Relaxed point defects in Cd9Se2Te7 (P-4m2)

Each is one defect in a periodic cell, named by the atoms that it adds and removes. Nearby atoms may have rearranged, and its site needn't be the most stable one. Unless it was free, the lattice is the bulk crystal's, which may come from another functional.

One interstitial Ag atom (AgCd36Se8Te28), relaxed in r2SCAN+rVV10 with the lattice free:
73
Lattice="0 0 12.8726 13.6923 0 0 13.6923 13.6923 12.8726" pbc="T T T"
Ag 0.027 0 0.012
Cd 11.605 2.27 3.098
Cd 15.833 2.27 3.098
Cd 6.873 2.232 3.175
Te 2.286 0 4.774
Te 11.459 0 4.774
Te 6.873 4.542 4.806
Te 11.436 4.537 4.783
Te 16.002 4.537 4.783
Te 6.873 0 4.863
Cd 0.027 0 6.448
Cd 4.573 4.546 6.448
Cd 9.172 4.546 6.448
Cd 13.719 4.525 6.444
Cd 4.552 0 6.452
Cd 9.194 0 6.452
Te 13.719 6.846 8.033
Te 4.564 2.283 8.113
Te 9.182 2.283 8.113
Te 13.719 2.259 8.122
Te 9.176 6.846 8.09
Te 18.262 6.846 8.09
Cd 6.873 2.286 9.702
Cd 6.873 6.846 9.666
Cd 11.487 6.846 9.721
Cd 15.951 6.846 9.721
Cd 2.298 2.113 9.798
Cd 11.448 2.113 9.798
Se 2.217 0 11.348
Te 6.873 0 11.33
Se 11.529 0 11.348
Te 11.455 4.524 11.309
Te 15.983 4.524 11.309
Se 6.873 4.588 11.294
Se 20.565 9.103 11.294
Te 11.455 9.167 11.309
Te 15.983 9.167 11.309
Cd 4.425 0 12.75
Cd 9.321 0 12.75
Cd 4.587 4.56 12.884
Cd 9.159 4.56 12.884
Cd 6.873 6.846 12.884
Cd 9.159 9.132 12.884
Cd 18.279 9.132 12.884
Cd 13.719 4.398 13.018
Cd 13.719 9.294 13.018
Se 13.719 2.189 14.421
Te 13.719 6.846 14.438
Se 13.719 11.502 14.421
Te 4.552 2.264 14.459
Te 9.194 2.264 14.459
Se 9.131 6.846 14.475
Se 18.307 6.846 14.475
Te 18.244 11.428 14.459
Te 22.887 11.428 14.459
Cd 11.605 11.421 15.97
Cd 15.833 11.421 15.97
Cd 20.565 11.46 16.048
Cd 6.873 6.846 16.103
Cd 11.433 6.846 16.066
Cd 16.006 6.846 16.066
Te 20.565 9.149 17.679
Te 11.436 9.155 17.656
Te 16.002 9.155 17.656
Cd 9.172 9.145 19.321
Cd 18.266 9.145 19.321
Cd 13.719 9.167 19.316
Te 13.719 11.432 20.994
Te 18.256 11.409 20.985
Te 22.874 11.409 20.985
Cd 20.565 11.405 22.575
Cd 15.99 11.578 22.671
Cd 25.141 11.578 22.671
